Relaxed surfaces of V3In2Cl8 (C2/m)

Miller indices refer to the conventional cell with roughly a = 15.8 Å, b = 7.2 Å, c = 6.2 Å, beta = 106.5°. A slab's termination, or an adsorbate's site, needn't be the most stable one. Unless it was free, the lattice is the bulk crystal's, which may come from another functional.

A (100) slab (32 Cl, 8 In and 12 V atoms), relaxed in r2SCAN+rVV10:
52
Lattice="6.2312 0 0 0.0012 14.446 0 0 0 28.7796" pbc="T T F"
In 3.99 -0.001 7.443
In 3.991 7.222 7.443
Cl 0.031 -0.001 9.144
Cl 0.031 7.222 9.144
Cl 2.958 1.885 9.22
Cl 6.134 3.611 9.228
Cl 2.958 5.336 9.219
Cl 2.958 9.108 9.22
Cl 6.135 10.834 9.228
Cl 2.958 12.559 9.219
V 0.917 1.776 10.612
V 4.057 3.611 10.598
V 0.918 5.445 10.612
V 0.918 8.999 10.612
V 4.058 10.834 10.598
V 0.918 12.668 10.612
Cl 5.11 1.883 11.993
Cl 1.973 3.611 11.982
Cl 5.11 5.338 11.993
Cl 5.111 9.106 11.993
Cl 1.974 10.834 11.982
Cl 5.111 12.561 11.993
Cl 1.777 -0.001 12.092
Cl 1.777 7.222 12.092
In 4.037 -0.001 13.942
In 4.038 7.222 13.942
In 0.011 3.611 14.837
In 0.012 10.834 14.837
Cl 2.272 3.611 16.688
Cl 2.272 10.834 16.688
Cl 2.075 -0.001 16.798
Cl 5.169 1.726 16.786
Cl 5.17 5.495 16.787
Cl 2.076 7.222 16.798
Cl 5.17 8.949 16.786
Cl 5.17 12.718 16.787
V 6.223 -0.001 18.181
V 3.131 1.834 18.168
V 3.131 5.388 18.168
V 6.223 7.222 18.181
V 3.132 9.057 18.168
V 3.132 12.611 18.168
Cl 4.146 -0.001 19.552
Cl 1.091 1.725 19.56
Cl 4.018 3.611 19.636
Cl 1.091 5.497 19.56
Cl 4.146 7.222 19.552
Cl 1.091 8.948 19.56
Cl 4.018 10.834 19.636
Cl 1.092 12.72 19.56
In 0.058 3.611 21.337
In 0.059 10.834 21.337

A (42-1) slab (80 Cl, 20 In and 30 V atoms), relaxed in r2SCAN+rVV10 with the first 66 atoms held:
130
Lattice="15.6619 0 0 7.936 16.8228 0 0 0 28.6472" pbc="T T F"
Cl 7.769 1.381 11.659
Cl 4.878 3.519 11.722
V 7.316 3.833 11.743
V 4.367 5.932 11.716
Cl 11.737 9.792 11.659
Cl 8.846 11.93 11.722
V 11.284 12.245 11.743
V 8.335 14.344 11.716
V 10.266 1.734 11.77
Cl 12.667 2.286 11.839
Cl 9.754 4.148 11.764
Cl 6.864 6.286 11.827
V 14.234 10.146 11.77
Cl 16.635 10.698 11.839
Cl 13.722 12.559 11.764
Cl 10.832 14.697 11.827
Cl 4.008 8.369 11.866
Cl 7.976 16.78 11.866
In 11.427 6.434 12.441
In 15.395 14.846 12.441
In 15.519 5.81 13.625
In 19.487 14.222 13.625
Cl 10.311 1.547 14.227
Cl 7.276 3.876 14.2
Cl 4.42 5.959 14.24
Cl 14.279 9.959 14.227
Cl 11.244 12.288 14.2
Cl 8.388 14.37 14.24
V 0 0 14.324
Cl 2.438 0.315 14.344
V 12.712 2.099 14.297
Cl 17.192 8.097 14.303
V 3.968 8.411 14.324
Cl 6.406 8.726 14.344
V 16.68 10.51 14.297
Cl 21.16 16.508 14.303
Cl 15.209 2.452 14.408
Cl 12.353 4.535 14.447
V 6.917 6.312 14.351
Cl 9.319 6.864 14.42
Cl 19.177 10.864 14.408
Cl 16.321 12.947 14.447
V 10.885 14.724 14.351
Cl 13.287 15.276 14.42
In 4.111 2.601 15.022
In 8.079 11.012 15.022
In 8.203 1.977 16.206
In 12.171 10.389 16.206
Cl 15.622 0.043 16.781
Cl 12.766 2.126 16.82
Cl 6.963 6.125 16.808
Cl 19.59 8.454 16.781
Cl 16.734 10.537 16.82
Cl 10.931 14.537 16.808
V 15.263 2.479 16.931
Cl 9.876 4.263 16.884
V 12.314 4.578 16.904
Cl 14.751 4.893 16.925
V 9.364 6.677 16.877
V 19.231 10.89 16.931
Cl 13.844 12.675 16.884
V 16.282 12.989 16.904
Cl 18.719 13.304 16.925
V 13.332 15.088 16.877
Cl 11.861 7.03 16.988
Cl 15.829 15.442 16.988
In 4.978 3.717 7.578
In 8.945 12.129 7.578
Cl 5.391 1.064 8.793
Cl 2.317 3.295 8.778
Cl 9.359 9.476 8.793
Cl 6.285 11.706 8.779
Cl 12.226 7.448 8.875
Cl 16.194 15.86 8.875
Cl 17.021 8.004 8.987
Cl 20.989 16.416 8.987
Cl 15.102 5.313 9.055
Cl 19.07 13.724 9.056
V 7.75 1.384 9.248
Cl 10.224 1.73 9.244
Cl 7.392 3.82 9.249
V 11.718 9.795 9.248
Cl 14.192 10.141 9.244
Cl 11.36 12.231 9.249
V 17.511 5.622 9.347
Cl 4.278 6.094 9.256
V 14.603 7.683 9.283
V 21.479 14.033 9.347
Cl 8.246 14.506 9.256
V 18.571 16.094 9.283
In 14.741 1.858 9.88
In 18.709 10.271 9.88
In 3.238 1.298 10.726
In 7.206 9.71 10.726
Cl 17.642 5.326 11.724
Cl 14.601 7.728 11.663
Cl 21.61 13.737 11.725
Cl 18.569 16.139 11.663
Cl 1.988 3.086 16.923
Cl 5.956 11.497 16.923
Cl 5.029 0.684 16.984
Cl 8.997 9.095 16.985
In 16.392 7.113 17.921
In 20.36 15.525 17.921
In 4.888 6.552 18.767
In 8.857 14.965 18.767
V 2.119 2.789 19.3
V 6.087 11.201 19.301
V 5.027 0.729 19.364
Cl 15.352 2.317 19.391
Cl 12.238 4.592 19.398
Cl 9.406 6.682 19.403
V 11.88 7.028 19.399
V 8.995 9.14 19.364
Cl 19.32 10.729 19.391
Cl 16.206 13.003 19.398
Cl 13.374 15.093 19.403
V 15.848 15.439 19.399
Cl 4.528 3.099 19.592
Cl 8.496 11.51 19.592
Cl 2.609 0.407 19.66
Cl 6.577 8.818 19.66
Cl 7.404 0.963 19.772
Cl 11.371 9.374 19.772
Cl 17.313 5.117 19.868
Cl 14.239 7.347 19.854
Cl 21.281 13.528 19.869
Cl 18.207 15.759 19.854
In 14.653 4.694 21.069
In 18.62 13.106 21.069

A (110) slab (16 Cl, 4 In and 6 V atoms), relaxed in r2SCAN+rVV10:
26
Lattice="6.2312 0 0 2.1828 8.372 0 0 0 26.3104" pbc="T T F"
Cl 7.37 6.097 7.7
In 6.075 1.21 7.918
Cl 2.294 2.569 8.172
V 2.979 4.839 8.663
Cl 5.201 3.895 9.087
Cl 4.065 7.076 9.212
V 6.24 5.991 9.881
Cl 7.297 8.114 10.642
Cl 1.972 4.818 10.862
V 3.06 6.95 11.571
In 4.049 2.34 11.683
Cl 5.127 5.74 12.067
Cl 1.757 0.69 12.431
Cl 2.29 6.505 13.884
Cl 5.152 1.455 14.248
In 6.231 4.853 14.629
V 0.987 0.244 14.744
Cl 2.075 2.375 15.455
Cl 5.165 7.452 15.672
V 4.039 1.202 16.435
Cl 6.214 0.116 17.103
Cl 5.078 3.297 17.23
V 1.068 2.353 17.654
Cl 1.753 4.623 18.148
In 4.204 5.982 18.397
Cl 2.909 1.095 18.616

A (021) slab (64 Cl, 16 In and 24 V atoms), relaxed in r2SCAN+rVV10:
104
Lattice="9.2994 0 0 -2.1398 23.6452 0 0 0 26.5061" pbc="T T F"
Cl 3.801 1.623 7.24
Cl 5.991 4.642 7.249
Cl 2.731 13.445 7.24
Cl 4.921 16.464 7.249
Cl 8.146 7.453 7.341
Cl 7.077 19.276 7.341
Cl 1.039 10.353 7.453
Cl -0.03 22.176 7.453
In 2.998 4.415 7.646
In 1.928 16.238 7.646
In 6.513 1.937 7.89
In 5.443 13.759 7.89
V 6.389 6.528 8.717
V -0.792 9.418 8.719
V 5.319 18.351 8.717
V -1.862 21.24 8.719
V 2.224 0.566 8.779
V 1.154 12.388 8.779
Cl -1.023 11.687 9.651
Cl -2.093 23.51 9.651
Cl 6.377 8.751 9.848
Cl 5.307 20.574 9.848
Cl 1.995 2.767 9.925
Cl 4.266 5.968 9.876
Cl 0.925 14.589 9.925
Cl 3.196 17.791 9.876
Cl 2.727 11.657 10.435
Cl 1.657 23.48 10.435
Cl 5.568 2.759 10.495
Cl 7.716 5.619 10.533
Cl 0.463 8.414 10.486
Cl 4.498 14.581 10.495
Cl 6.646 17.441 10.533
Cl -0.607 20.237 10.486
In 3.201 8.865 11.296
In 2.131 20.688 11.296
V 3.544 1.943 11.669
V 5.621 4.924 11.677
V 2.474 13.766 11.669
V 4.551 16.747 11.677
V 7.747 7.826 11.762
V 6.677 19.649 11.762
In 8.097 0.914 12.113
In 7.027 12.736 12.113
Cl 3.588 4.132 12.915
Cl 5.678 7.067 12.86
Cl 7.553 9.982 12.935
Cl 2.519 15.955 12.915
Cl 4.608 18.89 12.86
Cl 6.483 21.805 12.935
Cl 1.584 1.251 12.993
Cl 0.514 13.074 12.993
Cl 6.92 3.915 13.513
Cl 5.85 15.737 13.513
Cl 4.916 1.034 13.592
Cl -0.119 7.006 13.571
Cl 1.756 9.921 13.646
Cl 3.846 12.856 13.592
Cl -1.189 18.829 13.571
Cl 0.686 21.744 13.646
In 0.407 4.252 14.393
In -0.663 16.075 14.393
V -0.313 9.162 14.744
V -1.383 20.985 14.744
V 2.883 0.242 14.829
V 4.96 3.223 14.837
V 1.813 12.064 14.829
V 3.89 15.045 14.837
In 4.233 8.123 15.21
In 3.163 19.946 15.21
Cl 2.936 2.407 16.011
Cl 6.971 8.574 16.021
Cl -0.282 11.37 15.973
Cl 1.866 14.23 16.011
Cl 5.901 20.397 16.021
Cl -1.352 23.192 15.973
Cl 4.707 5.331 16.071
Cl 3.637 17.154 16.071
Cl 6.509 2.399 16.581
Cl 3.168 11.02 16.63
Cl 5.44 14.222 16.581
Cl 2.098 22.843 16.63
Cl 1.057 8.237 16.658
Cl -0.013 20.06 16.658
Cl 8.458 5.301 16.855
Cl 7.388 17.124 16.855
V 6.28 4.6 17.727
V 5.211 16.423 17.727
V 8.226 7.571 17.787
V 1.045 10.46 17.789
V 7.156 19.393 17.787
V -0.024 22.283 17.789
In 1.991 3.229 18.617
In 0.921 15.052 18.617
In 5.506 0.75 18.86
In 4.436 12.573 18.86
Cl 6.395 6.635 19.053
Cl 5.325 18.458 19.053
Cl -0.712 9.535 19.165
Cl -1.782 21.358 19.165
Cl 2.513 0.524 19.257
Cl 4.703 3.543 19.266
Cl 1.443 12.347 19.257
Cl 3.633 15.366 19.266

A (62-1) slab (80 Cl, 20 In and 30 V atoms), relaxed in r2SCAN+rVV10 with the first 62 atoms held:
130
Lattice="13.3884 0 0 -2.3699 24.1179 0 0 0 27.9131" pbc="T T F"
Cl 6.074 5.92 11.568
Cl 11.583 17.979 11.568
V 5.542 3.525 11.829
V 11.051 15.584 11.829
V 7.542 0.507 11.851
V 1.663 9.549 11.873
V -0.337 12.566 11.851
V 7.173 21.608 11.873
Cl 1.131 7.154 12.134
Cl 6.641 19.213 12.134
Cl 5.189 1.114 12.217
Cl 3.132 3.893 12.187
Cl -0.776 10.13 12.167
In 8.246 11.599 12.21
Cl 10.698 13.173 12.217
Cl 8.641 15.952 12.187
Cl 4.734 22.189 12.167
In 0.367 23.658 12.21
Cl 10.936 2.897 13.62
Cl 8.879 5.676 13.59
In 11.331 7.25 13.597
Cl 6.964 8.719 13.641
Cl 3.057 14.956 13.62
Cl 1 17.735 13.59
In 3.452 19.309 13.597
Cl -0.915 20.778 13.641
Cl 5.057 11.696 13.674
Cl 10.567 23.754 13.674
V 4.526 9.3 13.934
V 10.035 21.359 13.934
V 8.526 3.266 13.979
V 6.526 6.283 13.957
V 0.647 15.325 13.979
V -1.353 18.342 13.957
Cl 7.994 0.871 14.239
Cl 0.115 12.93 14.239
Cl 6.087 3.847 14.272
In 1.721 5.316 14.316
Cl 4.172 6.89 14.323
Cl 2.115 9.669 14.293
Cl 11.596 15.906 14.272
In 7.23 17.375 14.316
Cl 9.681 18.949 14.323
Cl 7.624 21.728 14.293
In 4.805 0.967 15.703
Cl 0.439 2.436 15.747
Cl 9.92 8.673 15.726
Cl 7.863 11.452 15.696
In 10.314 13.026 15.703
Cl 5.948 14.495 15.747
Cl 2.041 20.732 15.726
Cl -0.016 23.511 15.696
Cl 11.92 5.412 15.78
Cl 4.041 17.471 15.78
V 11.388 3.017 16.04
V 3.509 15.076 16.04
V 0 0 16.062
V 7.509 9.042 16.084
V 5.509 12.059 16.062
V -0.37 21.101 16.084
Cl 6.978 6.647 16.345
Cl -0.902 18.705 16.345
In 4.414 0.628 8.256
In 9.923 12.687 8.256
Cl 2.943 6.16 9.151
Cl 8.453 18.219 9.151
Cl 7.075 0.117 9.427
Cl 5.009 3.34 9.413
Cl 1.104 9.226 9.42
Cl -0.804 12.176 9.427
Cl 10.518 15.399 9.413
Cl 6.613 21.285 9.42
In 5.421 7.64 9.481
In 10.93 19.699 9.481
V 0.661 6.805 9.826
Cl 11.701 7.405 9.822
V 12.089 9.802 9.845
V 6.17 18.864 9.826
Cl 3.822 19.464 9.822
V 4.209 21.861 9.845
Cl 2.142 1.415 9.883
V 2.623 3.813 9.863
Cl 0.255 4.411 9.922
Cl 9.714 10.294 9.946
Cl 7.651 13.474 9.883
V 8.133 15.872 9.863
Cl 5.764 16.47 9.922
Cl 1.834 22.352 9.946
In 12.272 1.481 11.475
Cl 4.07 9.139 11.503
Cl 2.007 11.945 11.462
In 4.393 13.54 11.475
Cl 9.579 21.198 11.503
Cl 7.516 24.004 11.462
Cl 7.969 2.945 11.551
Cl 0.09 15.003 11.551
Cl 8.982 3.427 16.41
Cl 5.082 9.622 16.362
In 0.779 11.085 16.438
Cl 1.103 15.486 16.41
Cl 10.592 21.681 16.362
In 6.289 23.144 16.438
Cl 11.045 0.621 16.452
Cl 3.166 12.68 16.452
Cl 3.338 2.273 17.967
Cl -0.592 8.155 17.991
V 10.428 8.753 18.05
Cl 10.91 11.151 18.03
Cl 8.847 14.332 17.967
Cl 4.917 20.214 17.991
V 2.549 20.812 18.05
Cl 3.031 23.21 18.03
V 0.963 2.765 18.068
Cl 1.351 5.161 18.091
V 12.391 5.762 18.088
V 6.472 14.824 18.068
Cl 6.86 17.22 18.091
V 4.511 17.82 18.088
In 7.631 4.927 18.432
In -0.248 16.986 18.432
Cl 0.467 0.39 18.486
Cl 11.947 3.341 18.493
Cl 8.043 9.226 18.5
Cl 5.977 12.449 18.486
Cl 4.068 15.399 18.493
Cl 0.164 21.285 18.5
Cl 10.108 6.407 18.762
Cl 2.229 18.466 18.762
In 8.638 11.938 19.657
In 0.759 23.997 19.657

A (221) slab (64 Cl, 16 In and 24 V atoms), relaxed in r2SCAN+rVV10:
104
Lattice="8.6518 0 0 -0.2612 28.8085 0 0 0 26.1742" pbc="T T F"
In 8.433 0.01 7.358
Cl 6.164 12.569 7.44
In 8.302 14.414 7.358
Cl 6.034 26.973 7.44
Cl 6.292 1.868 7.46
Cl 6.393 5.403 7.463
Cl 6.603 9.043 7.501
Cl 6.162 16.272 7.46
Cl 6.262 19.807 7.463
Cl 6.472 23.447 7.501
In 4.214 14.348 8.688
In 4.083 28.752 8.688
V 6.192 7.224 9.04
V 6.061 21.628 9.04
V 6.115 3.647 9.097
V 6.117 10.796 9.115
V 5.984 18.051 9.097
V 5.987 25.201 9.115
In 1.678 9.129 10.04
Cl 8.316 11.129 10.019
In 1.547 23.533 10.04
Cl 8.185 25.533 10.019
Cl 8.338 7.13 10.092
Cl 8.207 21.534 10.092
Cl 8.245 0.14 10.192
Cl 8.276 3.688 10.194
Cl 8.115 14.544 10.192
Cl 8.145 18.092 10.194
Cl 5.245 8.97 10.484
Cl 5.114 23.374 10.484
Cl 5.357 5.475 10.629
Cl 5.227 19.879 10.629
Cl 5.273 1.947 10.698
Cl 5.2 12.453 10.73
Cl 5.143 16.351 10.698
Cl 5.07 26.857 10.73
V 7.472 12.715 11.718
V 7.341 27.12 11.718
V 7.526 1.9 11.756
V 7.604 5.507 11.796
V 7.396 16.304 11.756
V 7.473 19.911 11.796
Cl 1.096 1.864 12.795
In 3.346 3.648 12.817
Cl 1.174 5.664 12.801
Cl 1.081 12.788 12.83
Cl 0.965 16.268 12.795
In 3.216 18.052 12.817
Cl 1.043 20.069 12.801
Cl 0.951 27.192 12.83
Cl 1.175 9.169 12.866
Cl 1.044 23.574 12.866
Cl 6.907 0.084 13.344
Cl 6.814 3.702 13.308
Cl 6.776 14.489 13.344
Cl 6.683 18.107 13.308
Cl 6.814 7.208 13.373
In 4.642 9.224 13.358
Cl 6.893 11.008 13.379
Cl 6.684 21.612 13.373
In 4.511 23.628 13.358
Cl 6.762 25.413 13.379
V 0.385 7.365 14.378
V 0.462 10.972 14.418
V 0.254 21.77 14.378
V 0.331 25.376 14.418
V 0.517 0.157 14.457
V 0.386 14.561 14.457
Cl 2.788 0.419 15.444
Cl 2.657 14.823 15.444
Cl 2.631 7.397 15.546
Cl 2.715 10.925 15.476
Cl 2.5 21.801 15.546
Cl 2.584 25.329 15.476
Cl 2.744 3.902 15.691
Cl 2.613 18.306 15.691
Cl 8.364 9.184 15.98
Cl 8.395 12.732 15.982
Cl 8.234 23.588 15.98
Cl 8.264 27.136 15.982
In 6.311 3.743 16.135
Cl 8.302 5.742 16.082
In 6.18 18.147 16.135
Cl 8.171 20.146 16.082
Cl 8.324 1.743 16.155
Cl 8.194 16.147 16.155
V 1.871 2.076 17.059
V 1.796 5.648 17.134
V 1.874 9.225 17.077
V 1.741 16.48 17.059
V 1.666 20.052 17.134
V 1.743 23.629 17.077
In 3.644 12.928 17.486
In 3.513 27.333 17.486
Cl 1.824 0.303 18.734
Cl 1.385 3.829 18.673
Cl 1.595 7.469 18.711
Cl 1.696 11.004 18.714
Cl 1.693 14.707 18.734
Cl 1.255 18.233 18.673
Cl 1.465 21.873 18.711
Cl 1.565 25.408 18.714
In 8.207 12.862 18.816
In 8.077 27.266 18.816

A (11-1) slab (48 Cl, 12 In and 18 V atoms), relaxed in r2SCAN+rVV10 with the first 26 atoms held:
78
Lattice="9.2994 0 0 1.7343 15.5656 0 0 0 28.0596" pbc="T T F"
Cl 4.829 4.946 11.977
Cl 10.346 12.729 11.977
V 4.876 7.453 12.267
V 10.393 15.236 12.267
Cl 8.508 2.103 12.633
Cl 4.726 9.886 12.633
Cl 2.782 2.266 13.224
Cl 8.299 10.049 13.224
V 2.804 4.716 13.417
V 8.321 12.499 13.417
Cl 2.826 7.166 13.61
Cl 8.343 14.949 13.61
Cl 6.399 7.329 14.201
Cl 2.617 15.112 14.201
V 0.732 1.979 14.566
V 6.249 9.762 14.566
Cl 0.779 4.487 14.856
Cl 6.296 12.269 14.856
In 5.285 1.215 15.449
In 1.503 8.998 15.449
Cl 4.128 4.529 15.479
Cl 9.645 12.312 15.479
Cl 8.067 1.837 16.052
In 6.91 5.151 16.082
Cl 4.284 9.62 16.052
In 3.127 12.934 16.082
Cl 1.764 0.85 7.573
Cl 7.28 8.633 7.573
Cl 2.114 4.516 7.962
Cl 7.631 12.299 7.962
Cl 5.633 5.501 8.533
Cl 1.85 13.283 8.533
V 9.164 0.128 8.822
V 5.381 7.911 8.822
Cl 8.541 2.515 8.879
Cl 4.758 10.298 8.879
V 1.679 2.552 9.307
V 7.195 10.335 9.307
Cl 4.109 2.453 9.732
Cl 9.626 10.236 9.732
V 3.607 4.885 9.813
V 9.124 12.668 9.813
Cl 3.375 7.386 10.195
Cl 8.892 15.169 10.195
In 7.771 4.57 10.633
In 3.988 12.353 10.633
Cl 1.254 0.297 10.769
Cl 6.771 8.08 10.769
Cl 1.57 4.504 11.195
Cl 7.087 12.287 11.195
In 4.19 0.204 11.477
In 9.707 7.987 11.477
Cl 2.124 1.862 16.654
Cl 7.641 9.644 16.654
V 2.137 4.357 16.969
V 7.653 12.139 16.969
Cl 1.851 6.781 17.185
Cl 7.368 14.564 17.185
Cl 5.494 6.923 17.986
Cl 1.712 14.706 17.986
V 9.427 1.603 18.142
V 5.645 9.386 18.142
Cl 9.429 4.061 18.364
Cl 5.646 11.844 18.364
Cl 3.532 4.362 19
Cl 9.049 12.145 19
V 3.284 6.827 19.091
V 8.801 14.61 19.091
Cl 7.356 1.424 19.494
Cl 3.574 9.207 19.494
Cl 1.782 1.145 20.014
Cl 7.299 8.928 20.014
In 7.969 6.001 20.179
In 4.187 13.784 20.179
Cl 1.329 6.892 20.601
Cl 6.846 14.674 20.601
In 4.327 2.041 20.79
In 9.844 9.823 20.79

A (11-1) slab (80 Cl, 20 In and 30 V atoms), relaxed in r2SCAN+rVV10 with the first 26 atoms held:
130
Lattice="9.2994 0 0 1.7343 15.5656 0 0 0 37.4544" pbc="T T F"
Cl 2.117 1.879 16.675
Cl 7.634 9.662 16.675
V 2.164 4.387 16.964
V 7.68 12.169 16.964
Cl 2.013 6.819 17.33
Cl 7.53 14.602 17.33
Cl 5.586 6.982 17.921
Cl 1.804 14.765 17.921
V 9.391 1.65 18.114
V 5.608 9.432 18.114
Cl 9.413 4.1 18.307
Cl 5.63 11.883 18.307
Cl 3.687 4.263 18.898
Cl 9.204 12.046 18.898
V 3.536 6.696 19.264
V 9.053 14.478 19.264
Cl 7.366 1.42 19.553
Cl 3.583 9.203 19.553
In 8.089 5.931 20.146
In 4.307 13.714 20.146
Cl 1.416 1.462 20.176
Cl 6.933 9.245 20.176
Cl 1.571 6.553 20.749
Cl 7.088 14.336 20.749
In 4.197 2.084 20.78
In 9.714 9.867 20.78
Cl 1.866 0.828 7.679
Cl 7.383 8.611 7.679
Cl 2.243 4.521 8.02
Cl 7.76 12.303 8.02
Cl 5.693 5.55 8.602
Cl 1.91 13.332 8.602
V 9.204 0.178 8.87
Cl 8.618 2.573 8.885
V 5.421 7.961 8.87
Cl 4.835 10.355 8.885
V 1.755 2.572 9.371
V 7.272 10.355 9.371
Cl 4.194 2.478 9.852
V 3.691 4.908 9.904
Cl 9.71 10.261 9.852
V 9.208 12.691 9.904
Cl 3.354 7.42 10.165
Cl 8.871 15.202 10.165
In 7.818 4.64 10.636
In 4.035 12.422 10.636
Cl 1.181 0.453 10.875
Cl 6.698 8.236 10.875
Cl 1.639 4.415 11.232
Cl 7.156 12.198 11.232
In 4.154 0.065 11.376
In 9.67 7.848 11.376
Cl 4.955 5.081 12.072
Cl 10.471 12.864 12.072
V 4.736 7.607 12.283
V 10.253 15.39 12.283
Cl 8.302 2.231 12.727
Cl 4.519 10.014 12.727
Cl 2.892 2.139 13.329
Cl 8.409 9.922 13.329
V 2.875 4.594 13.396
V 8.392 12.377 13.396
Cl 2.692 7.071 13.539
Cl 8.209 14.854 13.539
Cl 6.268 7.386 14.194
Cl 2.485 15.169 14.194
V 0.706 2.01 14.55
V 6.222 9.793 14.55
Cl 0.824 4.48 14.818
Cl 6.341 12.263 14.818
In 5.28 1.258 15.472
Cl 4.142 4.555 15.494
In 1.497 9.041 15.472
Cl 9.659 12.338 15.494
In 6.938 5.204 16.035
In 3.156 12.986 16.035
Cl 8.066 1.877 16.071
Cl 4.283 9.66 16.071
Cl 4.916 6.599 21.382
Cl 10.433 14.382 21.382
V 8.751 1.322 21.665
V 4.968 9.104 21.665
Cl 8.593 3.751 22.046
Cl 4.81 11.534 22.046
Cl 2.882 3.935 22.612
Cl 8.398 11.718 22.612
V 2.882 6.386 22.818
V 8.399 14.169 22.818
Cl 6.687 1.054 22.983
Cl 2.904 8.837 22.983
Cl 0.987 1.194 23.6
Cl 6.504 8.976 23.6
V 0.844 3.632 23.966
V 6.36 11.415 23.966
Cl 0.832 6.133 24.221
Cl 6.349 13.916 24.221
In 5.468 3.07 24.701
In 1.686 10.853 24.701
Cl 4.174 6.271 24.907
Cl 9.691 14.054 24.907
Cl 8.232 3.472 25.5
In 6.986 6.806 25.5
Cl 4.449 11.255 25.5
In 3.203 14.589 25.5
Cl 2.251 3.585 26.054
Cl 7.768 11.368 26.054
V 2.178 6.098 26.353
V 7.695 13.881 26.353
Cl 5.689 0.766 26.506
Cl 1.907 8.548 26.506
Cl 0.116 0.837 27.418
Cl 5.632 8.62 27.418
V 9.574 3.311 27.574
V 5.791 11.093 27.574
Cl 9.491 5.778 27.76
Cl 5.708 13.561 27.76
V 7.138 0.777 28.416
Cl 3.574 6.105 28.376
V 3.356 8.559 28.416
Cl 9.091 13.888 28.376
Cl 7.489 3.133 28.901
Cl 3.707 10.915 28.901
Cl 1.904 2.876 29.448
Cl 7.421 10.659 29.448
In 8.037 7.742 29.602
In 4.255 15.525 29.602
Cl 5.19 0.859 29.937
Cl 1.408 8.642 29.937
In 4.484 3.769 30.144
In 10.001 11.552 30.144

A (101) slab (80 Cl, 20 In and 30 V atoms), relaxed in r2SCAN+rVV10:
130
Lattice="14.446 0 0 -7.219 18.4537 0 0 0 26.0496" pbc="T T F"
In 0.006 11.158 7.486
In 7.229 11.158 7.486
Cl 0 4.161 7.598
Cl 7.223 4.161 7.598
Cl 3.612 7.353 7.792
Cl 10.835 7.353 7.792
Cl 3.612 4.037 7.943
Cl 10.835 4.037 7.943
Cl -5.538 16.845 7.917
Cl -1.677 16.839 7.897
Cl 1.685 16.845 7.917
Cl 5.546 16.839 7.897
Cl 0 7.454 8.038
Cl 7.223 7.454 8.038
Cl -1.717 13.351 8.038
Cl 1.727 13.354 8.039
Cl 5.506 13.351 8.038
Cl 8.95 13.354 8.039
V -1.766 5.759 8.104
V 1.766 5.759 8.103
V 5.457 5.759 8.104
V 8.989 5.759 8.103
V 0.004 15.147 8.2
V 7.227 15.147 8.2
In 0 0.935 8.321
In 7.223 0.935 8.321
In -3.597 17.681 9.862
In 3.626 17.681 9.862
Cl -3.608 11.461 10.301
Cl 3.615 11.461 10.301
Cl 1.848 2.119 10.537
Cl 5.38 2.123 10.539
Cl 9.071 2.119 10.537
Cl 12.603 2.123 10.539
V 3.612 3.822 10.462
V 10.835 3.822 10.462
Cl -1.906 5.614 10.486
Cl 1.906 5.614 10.486
Cl 5.317 5.614 10.486
Cl 9.129 5.614 10.486
Cl 0.004 11.43 10.496
Cl 7.227 11.43 10.496
V -1.855 13.169 10.526
V 1.862 13.17 10.526
V 5.368 13.169 10.526
V 9.085 13.17 10.526
Cl 0.003 14.869 10.594
Cl 7.226 14.869 10.594
Cl -3.608 14.857 10.734
Cl 3.615 14.857 10.734
In 3.614 8.55 10.951
In 10.837 8.55 10.951
In 0.001 6.597 12.434
In 7.224 6.597 12.434
Cl 0.001 0.349 12.867
Cl 7.224 0.349 12.867
Cl 3.612 3.772 12.949
Cl 10.835 3.772 12.949
V 1.762 2.07 13.024
V 5.463 2.07 13.025
V 8.985 2.07 13.024
V 12.686 2.07 13.025
V 0.003 11.297 13.025
V 7.226 11.297 13.025
Cl -1.74 13.022 12.986
Cl 1.748 13.02 12.986
Cl 5.483 13.022 12.986
Cl 8.971 13.02 12.986
Cl 3.613 0.368 13.101
Cl 10.836 0.368 13.101
Cl -1.742 9.574 13.064
Cl 1.746 9.572 13.064
Cl 5.481 9.574 13.064
Cl 8.969 9.572 13.064
Cl 0.001 3.791 13.182
Cl 7.224 3.791 13.182
In 0.005 15.997 13.615
In 7.228 15.997 13.615
In -3.608 14.044 15.098
In 3.615 14.044 15.098
Cl 3.614 7.736 15.315
Cl 10.837 7.736 15.315
Cl 1.845 2.017 15.511
Cl 5.377 2.021 15.513
Cl 9.068 2.017 15.511
Cl 12.6 2.021 15.513
Cl 0.003 7.724 15.455
Cl 7.226 7.724 15.455
V -1.856 9.424 15.523
V 1.861 9.424 15.524
V 5.367 9.424 15.523
V 9.084 9.424 15.524
V 3.613 0.318 15.587
V 10.836 0.318 15.587
Cl 0.002 11.164 15.554
Cl 7.225 11.164 15.554
Cl -5.312 16.979 15.563
Cl -1.901 16.98 15.564
Cl 1.911 16.979 15.563
Cl 5.322 16.98 15.564
Cl -3.609 11.133 15.749
Cl 3.614 11.133 15.749
In 3.603 4.913 16.188
In 10.826 4.913 16.188
In 0.002 3.205 17.728
In 7.225 3.205 17.728
V 0.002 7.447 17.85
V 7.225 7.447 17.85
V -5.451 16.835 17.946
V -1.76 16.835 17.946
V 1.772 16.835 17.946
V 5.462 16.835 17.946
Cl -1.721 9.24 18.011
Cl 1.723 9.242 18.011
Cl 5.502 9.24 18.011
Cl 8.946 9.242 18.011
Cl 0.006 15.139 18.012
Cl 7.229 15.139 18.012
Cl 3.613 0.103 18.106
Cl 10.836 0.103 18.106
Cl -1.679 5.749 18.132
Cl 5.544 5.749 18.132
Cl 1.683 5.754 18.153
Cl 8.906 5.754 18.153
Cl -3.606 15.241 18.257
Cl 3.617 15.241 18.257
Cl 0.006 18.433 18.452
Cl 7.229 18.433 18.452
In 0 11.435 18.564
In 7.223 11.435 18.564
